Relaxed structures from a DFT study of gaseous ZrCp(NMe2)2; name: (cyclopentadienyl)bis(dimethylamido)zirconium

They can include metastable forms and fragments. An ion may have rearranged or come apart. Learned potentials proposed many of the starting structures.

The neutral form of ZrCp(NMe2)2 (9 C, 17 H, 2 N and 1 Zr atoms, doublet), relaxed in ωB97X-D3(BJ):
29
pbc="F F F"
Zr -0.267 0.085 0.018
C -2.698 -0.591 -0.271
C -2.684 0.638 0.441
C -2.08 0.397 1.704
C -1.687 -0.967 1.758
C -2.081 -1.576 0.532
H -3.097 -0.737 -1.276
H -3.105 1.583 0.097
H -1.915 1.142 2.483
H -1.216 -1.471 2.602
H -1.917 -2.618 0.257
C -0.044 -1.986 -2.418
N 0.567 -1.068 -1.479
C 2.014 -1.062 -1.615
H 0.185 -1.711 -3.467
H 0.313 -3.025 -2.268
H -1.139 -1.987 -2.309
H 2.34 -0.702 -2.612
H 2.48 -0.412 -0.855
H 2.441 -2.075 -1.475
C 1.313 1.847 2.319
N 0.973 1.377 1.001
C 1.636 2.1 -0.067
H 1.058 2.918 2.458
H 2.397 1.74 2.53
H 0.769 1.267 3.08
H 1.278 1.747 -1.062
H 2.737 1.959 -0.067
H 1.43 3.188 -0.041

The cation of ZrCp(NMe2)2 (9 C, 17 H, 2 N and 1 Zr atoms, charge +1, singlet), relaxed in ωB97X-D3(BJ):
29
pbc="F F F"
Zr -0.428 0.354 -0.29
C -2.66 -0.687 -0.196
C -2.786 0.567 0.475
C -2.008 0.513 1.656
C -1.36 -0.749 1.693
C -1.783 -1.501 0.558
H -3.168 -0.971 -1.119
H -3.416 1.401 0.158
H -1.904 1.312 2.39
H -0.686 -1.105 2.474
H -1.482 -2.521 0.317
C -0.098 -1.804 -2.424
N 0.576 -0.877 -1.517
C 2.019 -1.102 -1.506
H 0.281 -1.684 -3.454
H 0.066 -2.853 -2.12
H -1.183 -1.619 -2.45
H 2.457 -0.908 -2.501
H 2.516 -0.45 -0.773
H 2.248 -2.146 -1.232
C 1.152 1.635 2.276
N 0.814 1.319 0.902
C 1.616 2.036 -0.086
H 1.004 2.709 2.486
H 2.207 1.388 2.485
H 0.522 1.054 2.962
H 1.282 1.798 -1.13
H 2.684 1.762 -0.058
H 1.52 3.13 0.025

The anion of ZrCp(NMe2)2 (9 C, 17 H, 2 N and 1 Zr atoms, charge -1, singlet), relaxed in ωB97X-D3(BJ):
29
pbc="F F F"
Zr -0.19 -0.035 0.205
C -2.654 -0.675 -0.313
C -2.543 0.629 0.254
C -2.046 0.439 1.592
C -1.783 -0.963 1.809
C -2.199 -1.625 0.612
H -2.958 -0.885 -1.341
H -2.923 1.551 -0.182
H -1.859 1.24 2.312
H -1.522 -1.448 2.748
H -2.092 -2.695 0.421
C -0.123 -2.21 -2.285
N 0.443 -1.223 -1.411
C 1.815 -0.936 -1.764
H -0.133 -1.878 -3.35
H 0.442 -3.17 -2.259
H -1.163 -2.433 -2.001
H 1.914 -0.521 -2.795
H 2.254 -0.196 -1.072
H 2.463 -1.84 -1.712
C 1.301 1.701 2.242
N 1.161 1.471 0.826
C 1.93 2.402 0.048
H 0.953 2.718 2.546
H 2.354 1.605 2.592
H 0.712 0.961 2.813
H 1.78 2.224 -1.03
H 3.025 2.329 0.253
H 1.642 3.461 0.242
